Relaxed structures: P63mc BeO(10-10) on C2/c Li3TaO4(010)

6 cells of BeO(10-10) on 1 of Li3TaO4(010), with [0001] along [100]; the film is strained by +2.0% and −3.5% in the plane and +0.2% along its normal. The learned potential PET-MAD placed the film on the substrate, for up to three pairs of terminations. DFT then relaxed up to 6 Å on each side of the interface, with the rest of the substrate held and the rest of the film rigid, and the same atoms of each slab alone.

The interface (84 Be, 60 Li, 164 O and 20 Ta atoms), relaxed in r2SCAN+rVV10:
328
Lattice="8.4308 0 0 4.2121 8.2308 0 0 0 50.4" pbc="T T F"
Li 6.314 0.913 7.144
O 8.429 0.873 7.067
O 2.108 3.236 7.076
Li 4.226 3.198 7.141
O 4.039 5.245 7.118
O 10.707 7.101 7.131
Li 2.051 1.213 7.178
Li 8.49 2.894 7.179
Li 6.571 5.161 7.162
O 8.568 5.262 7.191
O 6.186 7.084 7.192
Li 8.191 7.185 7.168
O 4.18 0.962 7.325
O 6.358 3.152 7.325
Ta 10.433 5.087 7.435
Ta 4.319 7.254 7.433
Ta 4.064 1.038 9.181
Ta 6.474 3.077 9.181
O 2.189 1.086 9.345
O 4.341 2.996 9.349
O 8.348 3.028 9.347
O 10.518 5.102 9.286
O 4.232 7.241 9.284
O 6.196 1.12 9.351
Li 4.181 5.047 9.436
Li 8.421 5.227 9.361
Li 6.33 7.115 9.362
Li 10.569 7.3 9.429
Li 8.619 1.042 9.535
Li 1.916 3.071 9.53
O 6.308 5.048 9.463
O 8.44 7.298 9.463
O 4.199 0.928 11.34
O 6.337 3.188 11.341
Li 10.711 5.147 11.293
Li 4.036 7.199 11.293
Li 2.057 0.946 11.384
Li 6.317 1.129 11.435
Li 4.22 2.987 11.435
Li 8.481 3.171 11.385
O 8.304 5.24 11.444
O 6.445 7.107 11.444
O 8.417 0.978 11.541
O 2.119 3.137 11.541
O 4.299 5.197 11.457
O 10.45 7.149 11.457
Ta 6.177 5.141 11.596
Ta 8.572 7.205 11.596
Ta 8.287 1.025 13.422
Ta 2.25 3.09 13.422
O 6.308 5.094 13.476
O 8.441 7.253 13.476
O 1.982 1.124 13.574
O 6.409 1.081 13.56
O 4.128 3.034 13.56
O 8.555 2.991 13.574
Li 8.371 5.061 13.632
Li 4.208 5.244 13.582
Li 10.541 7.102 13.582
Li 6.378 7.286 13.632
O 10.521 5.051 13.694
O 4.228 7.295 13.694
Li 4.389 1.033 13.753
Li 6.147 3.082 13.753
Li 6.496 5.149 15.494
Li 8.253 7.198 15.494
Li 6.265 0.945 15.615
O 8.415 0.935 15.553
O 2.122 3.18 15.553
Li 4.272 3.17 15.615
Li 2.102 1.129 15.664
Li 8.435 2.987 15.664
O 4.088 5.24 15.673
O 8.515 5.197 15.686
O 6.234 7.149 15.686
O 10.661 7.107 15.673
O 4.202 0.978 15.77
O 6.335 3.137 15.77
Ta 10.393 5.141 15.825
Ta 4.356 7.205 15.825
Ta 4.071 1.025 17.651
Ta 6.466 3.09 17.651
O 10.524 5.094 17.706
O 4.225 7.253 17.706
O 2.193 1.081 17.79
O 6.198 1.124 17.803
O 4.339 2.991 17.803
O 8.344 3.034 17.79
Li 8.423 5.244 17.812
Li 6.326 7.102 17.812
Li 4.156 5.061 17.861
O 6.306 5.051 17.923
O 8.443 7.295 17.923
Li 10.593 7.286 17.861
Li 8.605 1.033 17.982
Li 1.932 3.082 17.982
Li 10.711 5.149 19.723
Li 4.038 7.198 19.723
Li 2.05 0.945 19.845
O 4.2 0.935 19.782
O 6.337 3.18 19.782
Li 8.487 3.17 19.845
Li 6.317 1.129 19.894
Li 4.22 2.987 19.894
O 4.299 5.197 19.916
O 8.304 5.24 19.902
O 6.445 7.107 19.902
O 10.45 7.149 19.916
O 8.417 0.978 20
O 2.119 3.137 20
Ta 6.177 5.141 20.055
Ta 8.572 7.205 20.055
Ta 8.281 1.004 21.879
Ta 2.233 3.107 21.88
O 6.314 5.086 21.925
O 8.445 7.278 21.929
O 2 1.12 22.036
O 6.395 1.084 22.011
O 4.109 3.023 22.035
O 8.561 2.979 22.024
Li 10.533 7.077 22.039
Li 4.325 1.04 22.133
Li 8.415 5.076 22.083
Li 4.188 5.229 22.057
O 4.221 7.283 22.122
Li 6.401 7.28 22.092
Li 6.12 3.08 22.186
O 10.508 5.042 22.174
Li 6.579 5.152 23.799
Li 6.172 0.878 23.927
O 8.413 0.907 23.954
Li 2.177 1.08 24.009
Li 8.436 2.945 24.099
O 2.095 3.169 24.067
O 4.039 5.249 24.101
O 8.515 5.197 24.101
Li 4.237 3.135 24.189
O 6.36 3.189 24.224
O 6.248 7.102 24.191
O 10.625 7.12 24.195
Li 8.29 7.252 24.204
Ta 4.354 7.183 24.295
Ta 10.361 5.135 24.355
O 4.151 1.051 24.454
O 8.342 2.792 26.084
Ta 6.515 3.082 26.069
O 4.23 7.328 26.124
Li 1.769 3.01 26.17
O 4.464 3 26.184
O 10.491 5.056 26.241
Li 6.442 6.817 26.18
Li 10.614 7.296 26.224
O 8.409 7.379 26.282
Ta 4.104 1.027 26.385
Li 8.57 0.962 26.767
O 6.215 1.199 26.822
Li 4.06 4.805 26.831
O 2.293 1.256 26.938
O 6.452 4.75 26.983
Li 8.601 5.415 27.017
O 4.449 1.335 28.594
Be 6.05 1.347 28.555
Be 1.839 1.355 28.565
Be 6.023 4.282 28.606
O 8.701 1.359 28.662
O 4.455 4.182 28.695
O 8.736 4.171 28.703
O 8.733 6.821 28.799
O 4.503 6.857 28.79
Be 10.219 4.139 28.949
Be 5.969 6.872 29.045
Be 10.203 6.859 29.05
O 6.566 2.777 29.24
Be 8.2 2.747 29.292
Be 4.002 2.781 29.33
O 2.382 0.013 29.424
O 6.586 0.024 29.398
Be 8.221 0.023 29.386
O 2.376 2.749 29.364
Be 8.201 8.214 29.405
Be 4.008 5.501 29.451
O 6.595 5.515 29.497
Be 8.205 5.482 29.479
O 10.818 5.496 29.487
Be 6.093 2.762 30.915
O 0.263 0.023 31.017
Be 1.87 0.042 31.018
O 4.483 0.023 31.005
Be 6.092 0.052 31.011
Be 1.863 2.727 30.976
O 4.484 2.747 30.953
O 8.683 2.754 30.968
O 4.479 5.492 31.051
Be 6.084 5.478 31.053
O 8.701 5.487 31.059
Be 10.306 5.487 31.081
Be 3.999 1.395 31.749
O 6.586 1.406 31.736
Be 8.205 1.395 31.748
O 2.377 1.393 31.757
O 2.373 4.103 31.759
Be 3.997 4.108 31.758
O 6.584 4.105 31.751
Be 8.201 4.103 31.765
Be 3.994 6.88 31.771
O 6.585 6.881 31.767
Be 8.202 6.877 31.774
O 10.799 6.886 31.761
Be 1.878 1.385 33.323
O 4.48 1.382 33.33
Be 6.093 1.385 33.323
O 8.696 1.382 33.33
O 4.479 4.125 33.33
Be 6.092 4.128 33.323
O 8.695 4.125 33.33
Be 10.307 4.128 33.323
O 4.478 6.869 33.33
Be 6.091 6.872 33.323
O 8.693 6.869 33.33
Be 10.306 6.872 33.323
O 2.374 0.011 34.093
Be 3.986 0.013 34.099
O 6.589 0.011 34.093
Be 8.201 0.013 34.099
O 2.373 2.754 34.093
Be 3.985 2.756 34.099
O 6.588 2.754 34.093
Be 8.2 2.756 34.099
Be 3.984 5.5 34.099
O 6.587 5.498 34.093
Be 8.199 5.5 34.099
O 10.802 5.498 34.093
O 0.265 0.01 35.663
Be 1.878 0.013 35.656
O 4.481 0.01 35.663
Be 6.093 0.013 35.656
Be 1.877 2.756 35.656
O 4.48 2.754 35.663
Be 6.092 2.756 35.656
O 8.695 2.754 35.663
O 4.479 5.497 35.663
Be 6.091 5.5 35.656
O 8.694 5.497 35.663
Be 10.307 5.5 35.656
O 2.373 1.383 36.426
Be 3.986 1.384 36.432
O 6.589 1.383 36.426
Be 8.201 1.384 36.432
O 2.372 4.126 36.426
Be 3.985 4.128 36.432
O 6.588 4.126 36.426
Be 8.2 4.128 36.432
Be 3.983 6.872 36.432
O 6.586 6.87 36.426
Be 8.199 6.872 36.432
O 10.802 6.87 36.426
Be 1.878 1.385 37.988
O 4.48 1.382 37.995
Be 6.093 1.385 37.988
O 8.696 1.382 37.995
O 4.479 4.125 37.995
Be 6.092 4.128 37.988
O 8.695 4.125 37.995
Be 10.307 4.128 37.988
O 4.478 6.869 37.995
Be 6.091 6.872 37.988
O 8.693 6.869 37.995
Be 10.306 6.872 37.988
O 2.374 0.011 38.758
Be 3.986 0.013 38.764
O 6.589 0.011 38.758
Be 8.201 0.013 38.764
O 2.373 2.754 38.758
Be 3.985 2.756 38.764
O 6.588 2.754 38.758
Be 8.2 2.756 38.764
Be 3.984 5.5 38.764
O 6.587 5.498 38.758
Be 8.199 5.5 38.764
O 10.802 5.498 38.758
O 0.27 0.012 40.326
Be 1.89 0.011 40.329
O 4.485 0.012 40.326
Be 6.105 0.011 40.329
Be 1.889 2.755 40.329
O 4.484 2.756 40.326
Be 6.104 2.755 40.329
O 8.7 2.756 40.326
O 4.483 5.499 40.326
Be 6.103 5.498 40.329
O 8.698 5.499 40.326
Be 10.319 5.498 40.329
Be 3.977 1.384 41.048
Be 8.193 1.384 41.048
Be 3.976 4.128 41.048
Be 8.192 4.128 41.048
Be 3.975 6.871 41.048
Be 8.191 6.871 41.048
O 2.377 1.383 41.078
O 6.592 1.383 41.078
O 2.375 4.126 41.078
O 6.591 4.126 41.078
O 6.59 6.87 41.078
O 10.805 6.87 41.078
Be 1.894 1.384 42.74
O 4.486 1.383 42.667
Be 6.109 1.384 42.74
O 8.701 1.383 42.667
O 4.485 4.127 42.667
Be 6.108 4.128 42.74
O 8.7 4.127 42.667
Be 10.323 4.128 42.74
O 4.484 6.87 42.667
Be 6.107 6.872 42.74
O 8.699 6.87 42.667
Be 10.322 6.872 42.74
Be 3.866 0.012 43.151
Be 8.082 0.012 43.151
Be 3.865 2.755 43.151
Be 8.081 2.755 43.151
Be 3.864 5.499 43.151
Be 8.079 5.499 43.151
O 2.39 0.012 43.383
O 6.606 0.012 43.383
O 2.389 2.756 43.383
O 6.604 2.756 43.383
O 6.603 5.5 43.383
O 10.819 5.5 43.383

The strained slab of P63mc BeO(10-10) alone (84 Be and 84 O atoms), relaxed in r2SCAN+rVV10:
168
Lattice="8.4308 0 0 4.2121 8.2308 0 0 0 28" pbc="T T F"
O 4.496 1.376 6.649
O 8.711 1.376 6.649
O 4.495 4.12 6.649
O 8.71 4.12 6.649
O 4.494 6.864 6.649
O 8.709 6.864 6.649
Be 1.754 1.376 6.873
Be 5.97 1.376 6.873
Be 5.968 4.12 6.873
Be 10.184 4.12 6.873
Be 5.967 6.864 6.873
Be 10.183 6.864 6.873
Be 3.999 0.004 7.285
Be 8.214 0.004 7.285
Be 3.998 2.748 7.285
Be 8.213 2.748 7.285
Be 3.997 5.492 7.285
Be 8.212 5.492 7.285
O 2.374 0.005 7.362
O 6.589 0.005 7.362
O 2.373 2.748 7.362
O 6.588 2.748 7.362
O 6.587 5.492 7.362
O 10.803 5.492 7.362
O 0.268 0.005 8.96
Be 1.871 0.004 8.986
O 4.484 0.005 8.96
Be 6.086 0.004 8.986
Be 1.87 2.748 8.986
O 4.483 2.748 8.96
Be 6.085 2.748 8.986
O 8.698 2.748 8.96
O 4.481 5.492 8.96
Be 6.084 5.492 8.986
O 8.697 5.492 8.96
Be 10.299 5.492 8.986
O 2.375 1.377 9.713
Be 3.999 1.376 9.708
O 6.59 1.377 9.713
Be 8.214 1.376 9.708
O 2.374 4.12 9.713
Be 3.998 4.12 9.708
O 6.589 4.12 9.713
Be 8.213 4.12 9.708
Be 3.997 6.863 9.708
O 6.588 6.864 9.713
Be 8.212 6.863 9.708
O 10.804 6.864 9.713
Be 1.879 1.377 11.279
O 4.481 1.375 11.286
Be 6.094 1.377 11.279
O 8.697 1.375 11.286
O 4.48 4.118 11.286
Be 6.093 4.121 11.279
O 8.696 4.118 11.286
Be 10.308 4.121 11.279
O 4.479 6.862 11.286
Be 6.092 6.865 11.279
O 8.694 6.862 11.286
Be 10.307 6.865 11.279
O 2.375 0.004 12.049
O 6.59 0.004 12.049
O 2.374 2.747 12.049
O 6.589 2.747 12.049
O 6.588 5.491 12.049
O 10.803 5.491 12.049
Be 3.987 0.005 12.055
Be 8.203 0.005 12.055
Be 3.986 2.749 12.055
Be 8.201 2.749 12.055
Be 3.985 5.493 12.055
Be 8.2 5.493 12.055
O 0.267 0.003 13.618
Be 1.879 0.006 13.611
O 4.482 0.003 13.618
Be 6.095 0.006 13.611
Be 1.878 2.749 13.611
O 4.481 2.747 13.618
Be 6.093 2.749 13.611
O 8.696 2.747 13.618
O 4.48 5.49 13.618
Be 6.092 5.493 13.611
O 8.695 5.49 13.618
Be 10.308 5.493 13.611
O 2.374 1.375 14.381
Be 3.987 1.377 14.387
O 6.59 1.375 14.381
Be 8.202 1.377 14.387
O 2.373 4.119 14.381
Be 3.986 4.121 14.387
O 6.589 4.119 14.381
Be 8.201 4.121 14.387
Be 3.984 6.864 14.387
O 6.588 6.863 14.381
Be 8.2 6.864 14.387
O 10.803 6.863 14.381
Be 1.879 1.377 15.944
Be 6.094 1.377 15.944
Be 6.093 4.121 15.944
Be 10.308 4.121 15.944
Be 6.092 6.865 15.944
Be 10.307 6.865 15.944
O 4.481 1.375 15.951
O 8.697 1.375 15.951
O 4.48 4.118 15.951
O 8.696 4.118 15.951
O 4.479 6.862 15.951
O 8.694 6.862 15.951
O 2.375 0.004 16.714
Be 3.987 0.005 16.72
O 6.59 0.004 16.714
Be 8.203 0.005 16.72
O 2.374 2.747 16.714
Be 3.986 2.749 16.72
O 6.589 2.747 16.714
Be 8.201 2.749 16.72
Be 3.985 5.493 16.72
O 6.588 5.491 16.714
Be 8.2 5.493 16.72
O 10.803 5.491 16.714
O 0.271 0.005 18.281
Be 1.891 0.004 18.285
O 4.486 0.005 18.281
Be 6.106 0.004 18.285
Be 1.89 2.748 18.285
O 4.485 2.748 18.281
Be 6.105 2.748 18.285
O 8.701 2.748 18.281
O 4.484 5.492 18.281
Be 6.104 5.491 18.285
O 8.7 5.492 18.281
Be 10.32 5.491 18.285
O 2.378 1.376 19.034
Be 3.979 1.377 19.004
O 6.593 1.376 19.034
Be 8.194 1.377 19.004
O 2.377 4.119 19.034
Be 3.977 4.121 19.004
O 6.592 4.119 19.034
Be 8.193 4.121 19.004
Be 3.976 6.864 19.004
O 6.591 6.863 19.034
Be 8.192 6.864 19.004
O 10.806 6.863 19.034
O 4.487 1.376 20.623
O 8.703 1.376 20.623
O 4.486 4.12 20.623
O 8.701 4.12 20.623
O 4.485 6.863 20.623
O 8.7 6.863 20.623
Be 1.895 1.377 20.696
Be 6.11 1.377 20.696
Be 6.109 4.121 20.696
Be 10.324 4.121 20.696
Be 6.108 6.864 20.696
Be 10.323 6.864 20.696
Be 3.867 0.004 21.107
Be 8.083 0.004 21.107
Be 3.866 2.748 21.107
Be 8.082 2.748 21.107
Be 3.865 5.492 21.107
Be 8.081 5.492 21.107
O 2.391 0.005 21.339
O 6.607 0.005 21.339
O 2.39 2.749 21.339
O 6.606 2.749 21.339
O 6.604 5.492 21.339
O 10.82 5.492 21.339
